Relaxed structures: Fm-3m NaF(100) on Pnnm OsAs2(101)

4 cells of NaF(100) on 1 of OsAs2(101), with [01-1] along [010]; the film is strained by −3.5% and −3.6% in the plane and +1.4% along its normal. The learned potential PET-MAD placed the film on the substrate, for up to three pairs of terminations. DFT then relaxed up to 6 Å on each side of the interface, with the rest of the substrate held and the rest of the film rigid, and the same atoms of each slab alone.

The interface (36 As, 32 F, 32 Na and 18 Os atoms), relaxed in r2SCAN+rVV10:
118
Lattice="6.1967 0 0 0 6.2004 0 0 0 53.76" pbc="T T F"
As 0.846 1.77 6.542
As 2.245 4.871 6.535
Os 3.012 2.647 7.029
Os 0.082 5.747 7.029
As 3.945 0.378 7.142
As 5.348 3.477 7.143
As 0.824 0.281 9.149
As 2.271 3.384 9.149
Os 3.107 1.085 9.581
Os 6.185 4.184 9.582
As 5.355 1.913 10
As 3.938 5.016 9.999
As 2.269 1.863 11.763
As 0.829 4.963 11.763
Os 0 2.668 12.213
Os 3.098 5.769 12.213
As 5.368 0.374 12.664
As 3.927 3.474 12.664
As 2.269 0.385 14.405
As 0.829 3.485 14.405
Os 0 1.19 14.855
Os 3.098 4.29 14.855
As 3.927 1.996 15.306
As 5.368 5.096 15.306
As 0.829 2.007 17.047
As 2.269 5.107 17.047
Os 3.098 2.812 17.497
Os 0 5.913 17.497
As 3.927 0.518 17.948
As 5.368 3.618 17.948
As 0.829 0.529 19.689
As 2.269 3.629 19.689
Os 3.098 1.334 20.14
Os 0 4.434 20.14
As 5.368 2.14 20.59
As 3.927 5.24 20.59
As 2.269 2.151 22.331
As 0.829 5.251 22.331
Os 0 2.956 22.781
Os 3.098 6.056 22.781
As 5.368 0.662 23.232
As 3.927 3.762 23.232
As 2.271 0.653 24.984
As 0.835 3.752 24.975
Os 0.017 1.488 25.421
Os 3.084 4.562 25.429
As 5.366 5.369 25.796
As 3.937 2.277 25.873
As 2.24 5.292 27.707
As 0.861 2.175 27.752
Os 6.112 6.115 27.929
Os 3.171 3.051 28.058
As 3.968 0.756 28.336
As 5.409 3.898 28.382
F 2.839 3.303 30.393
Na 1.293 1.754 30.97
Na 1.295 4.9 30.961
Na 4.437 1.79 31.126
Na 4.423 4.903 31.083
F 2.87 0.235 31.179
F 5.971 3.33 31.235
F 5.966 0.238 31.26
Na 2.869 0.235 33.432
Na 5.984 0.233 33.444
F 1.351 1.804 33.424
F 4.403 1.807 33.442
F 1.352 4.865 33.424
F 4.401 4.863 33.428
Na 2.869 3.335 33.518
Na 5.984 3.337 33.451
F 2.882 0.237 35.763
F 5.98 0.236 35.759
Na 1.332 1.785 35.762
Na 4.432 1.785 35.766
F 2.881 3.337 35.785
F 5.981 3.338 35.767
Na 1.332 4.89 35.763
Na 4.432 4.889 35.763
Na 2.886 0.238 38.082
Na 5.985 0.238 38.082
F 1.337 1.788 38.082
F 4.435 1.788 38.082
Na 2.886 3.338 38.082
Na 5.985 3.338 38.082
F 1.337 4.888 38.082
F 4.435 4.888 38.082
F 2.886 0.238 40.386
F 5.985 0.238 40.386
Na 1.337 1.788 40.386
Na 4.435 1.788 40.386
F 2.886 3.338 40.386
F 5.985 3.338 40.386
Na 1.337 4.888 40.386
Na 4.435 4.888 40.386
Na 2.886 0.238 42.691
Na 5.985 0.238 42.691
F 1.337 1.788 42.691
F 4.435 1.788 42.691
Na 2.886 3.338 42.691
Na 5.985 3.338 42.691
F 1.337 4.888 42.691
F 4.435 4.888 42.691
F 2.894 0.242 45.004
F 5.992 0.242 45.004
Na 1.343 1.792 45.013
Na 4.442 1.792 45.013
F 2.894 3.342 45.004
F 5.992 3.342 45.004
Na 1.343 4.892 45.013
Na 4.442 4.892 45.013
Na 2.887 0.236 47.311
Na 5.986 0.236 47.311
Na 2.887 3.336 47.311
Na 5.986 3.336 47.311
F 1.339 1.786 47.356
F 4.438 1.786 47.356
F 1.339 4.887 47.356
F 4.438 4.887 47.356

The strained slab of Fm-3m NaF(100) alone (32 F and 32 Na atoms), relaxed in r2SCAN+rVV10:
64
Lattice="6.1967 0 0 0 6.2004 0 0 0 30.24" pbc="T T F"
F 2.93 0.234 7.007
F 6.028 0.234 7.015
Na 1.381 1.784 7.027
Na 4.479 1.784 7.028
F 2.93 3.334 7.014
F 6.028 3.334 7.007
Na 1.381 4.884 7.029
Na 4.479 4.884 7.025
Na 2.928 0.235 9.333
Na 6.026 0.235 9.338
F 1.379 1.786 9.341
F 4.478 1.786 9.342
Na 2.928 3.335 9.342
Na 6.026 3.336 9.333
F 1.379 4.886 9.342
F 4.478 4.886 9.341
F 2.928 0.237 11.659
F 6.027 0.237 11.661
Na 1.379 1.786 11.659
Na 4.477 1.786 11.661
F 2.928 3.337 11.66
F 6.026 3.337 11.659
Na 1.379 4.887 11.66
Na 4.477 4.887 11.659
Na 2.928 0.238 13.979
Na 6.027 0.238 13.979
F 1.379 1.788 13.979
F 4.477 1.788 13.979
Na 2.928 3.338 13.979
Na 6.027 3.338 13.979
F 1.379 4.888 13.979
F 4.477 4.888 13.979
F 2.928 0.238 16.283
F 6.027 0.238 16.283
Na 1.379 1.788 16.283
Na 4.477 1.788 16.283
F 2.928 3.338 16.283
F 6.027 3.338 16.283
Na 1.379 4.888 16.283
Na 4.477 4.888 16.283
Na 2.928 0.238 18.588
Na 6.027 0.238 18.588
F 1.379 1.788 18.588
F 4.477 1.788 18.588
Na 2.928 3.338 18.588
Na 6.027 3.338 18.588
F 1.379 4.888 18.588
F 4.477 4.888 18.588
F 2.936 0.242 20.901
F 6.034 0.242 20.901
Na 1.385 1.791 20.91
Na 4.484 1.791 20.91
F 2.936 3.342 20.901
F 6.034 3.342 20.901
Na 1.385 4.891 20.91
Na 4.484 4.891 20.91
Na 2.929 0.235 23.208
Na 6.028 0.235 23.208
Na 2.929 3.335 23.208
Na 6.028 3.335 23.208
F 1.381 1.786 23.253
F 4.48 1.786 23.253
F 1.381 4.886 23.253
F 4.48 4.886 23.253
